Relaxed surfaces of MoB (Pnma)

Miller indices refer to the conventional cell with roughly a = 5.9 Å, b = 3.1 Å, c = 4.5 Å. A slab's termination, or an adsorbate's site, needn't be the most stable one. Unless it was free, the lattice is the bulk crystal's, which may come from another functional.

A (210) slab (20 B and 20 Mo atoms), relaxed in r2SCAN:
40
Lattice="4.5271 0 0 0 8.5507 0 0 0 23.911" pbc="T T F"
B 3.969 3.961 7.347
B 2.822 8.236 7.347
Mo 2.815 1.957 7.668
B 0.472 2.572 7.726
Mo 3.976 6.232 7.668
B 1.792 6.847 7.726
Mo 0.574 0.244 7.954
Mo 1.69 4.519 7.954
B 4.069 1.682 9.44
B 2.722 5.957 9.44
Mo 3.995 3.966 9.657
Mo 2.796 8.241 9.657
Mo 1.711 2.279 10.006
Mo 0.552 6.555 10.006
B 0.465 0.302 10.19
B 1.799 4.577 10.19
B 2.727 3.716 11.573
B 4.064 7.991 11.573
Mo 3.965 1.741 11.719
Mo 2.825 6.017 11.719
Mo 1.702 0.053 12.192
Mo 0.562 4.328 12.192
B 1.8 2.353 12.338
B 0.463 6.629 12.338
B 2.728 1.492 13.721
B 4.062 5.767 13.721
Mo 2.816 3.79 13.905
Mo 3.975 8.065 13.905
Mo 0.532 2.103 14.254
Mo 1.731 6.379 14.254
B 1.806 0.112 14.471
B 0.458 4.387 14.471
Mo 2.837 1.55 15.957
Mo 3.954 5.825 15.957
B 4.055 3.497 16.185
Mo 1.713 4.112 16.243
B 2.736 7.773 16.185
Mo 0.551 8.388 16.243
B 0.558 2.109 16.564
B 1.705 6.384 16.564

A (102) slab (20 B and 20 Mo atoms), relaxed in r2SCAN:
40
Lattice="3.0713 0 0 0 12.7287 0 0 0 24.17" pbc="T T F"
B 0.768 3.925 7.545
B 0.768 0.735 7.578
B 2.303 4.566 7.736
Mo 0.768 6.186 7.859
Mo 0.768 9.556 7.891
Mo 2.303 2.266 8.019
Mo 2.303 11.948 8.023
B 2.303 7.93 8.32
B 0.768 7.909 9.387
B 0.768 11.164 9.566
Mo 0.768 4.022 9.834
Mo 0.768 0.767 9.892
Mo 2.303 6.291 10.097
Mo 2.303 9.533 10.134
B 2.303 11.855 10.3
B 2.303 2.433 10.481
B 0.768 2.402 11.529
B 0.768 5.646 11.738
Mo 0.768 7.977 11.942
Mo 0.768 11.173 11.911
Mo 2.303 4.022 12.228
Mo 2.303 0.827 12.259
B 2.303 6.354 12.432
B 2.303 9.598 12.641
B 0.768 9.567 13.689
B 0.768 0.145 13.87
Mo 0.768 2.467 14.036
Mo 0.768 5.709 14.073
Mo 2.303 7.978 14.336
Mo 2.303 11.233 14.278
B 2.303 0.835 14.604
B 2.303 4.09 14.783
B 0.768 4.07 15.85
Mo 0.768 0.052 16.147
Mo 0.768 9.734 16.151
Mo 2.303 2.444 16.279
Mo 2.303 5.814 16.311
B 0.768 7.434 16.434
B 2.303 8.075 16.625
B 2.303 11.265 16.592

A (001) slab (12 B and 12 Mo atoms), relaxed in r2SCAN:
24
Lattice="3.0713 0 0 0 5.9482 0 0 0 27.2547" pbc="T T F"
Mo 2.303 4.165 7.513
B 0.768 5.673 7.503
Mo 2.303 0.971 8.523
B 0.768 2.746 8.593
B 2.303 3.114 9.518
Mo 0.768 4.841 9.685
Mo 0.768 1.893 10.81
B 2.303 0.182 10.892
B 0.768 5.739 11.833
Mo 2.303 3.989 11.88
Mo 2.303 1.07 13.086
B 0.768 2.777 13.173
B 2.303 3.171 14.082
Mo 0.768 4.878 14.169
B 2.303 0.21 15.422
Mo 0.768 1.959 15.375
Mo 2.303 4.055 16.445
B 0.768 5.767 16.363
Mo 2.303 1.107 17.57
B 0.768 2.834 17.737
B 2.303 3.202 18.662
Mo 0.768 4.977 18.732
Mo 0.768 1.783 19.741
B 2.303 0.275 19.752

A (101) slab (12 B and 12 Mo atoms), relaxed in r2SCAN with the first 8 atoms held:
24
Lattice="3.0713 0 0 0 7.475 0 0 0 24.5569" pbc="T T F"
Mo 2.303 2.908 10.892
Mo 0.768 0.584 11.349
Mo 0.768 4.954 12.18
B 2.303 6.737 12.442
B 0.768 2.685 12.681
B 2.303 3.549 13.163
B 0.768 6.972 13.402
Mo 2.303 1.28 13.664
Mo 2.303 0.088 7.476
Mo 0.768 5.433 7.879
Mo 0.768 2.209 8.622
B 2.303 3.986 8.781
B 0.768 7.418 9.083
B 2.303 0.839 9.589
B 0.768 4.232 9.798
Mo 2.303 5.993 10.078
Mo 2.303 5.677 14.513
Mo 0.768 3.399 14.887
Mo 0.768 0.453 15.837
B 2.303 1.964 16.474
B 0.768 5.799 16.727
B 2.303 6.437 16.699
B 0.768 2.409 17.002
Mo 2.303 4.169 16.983
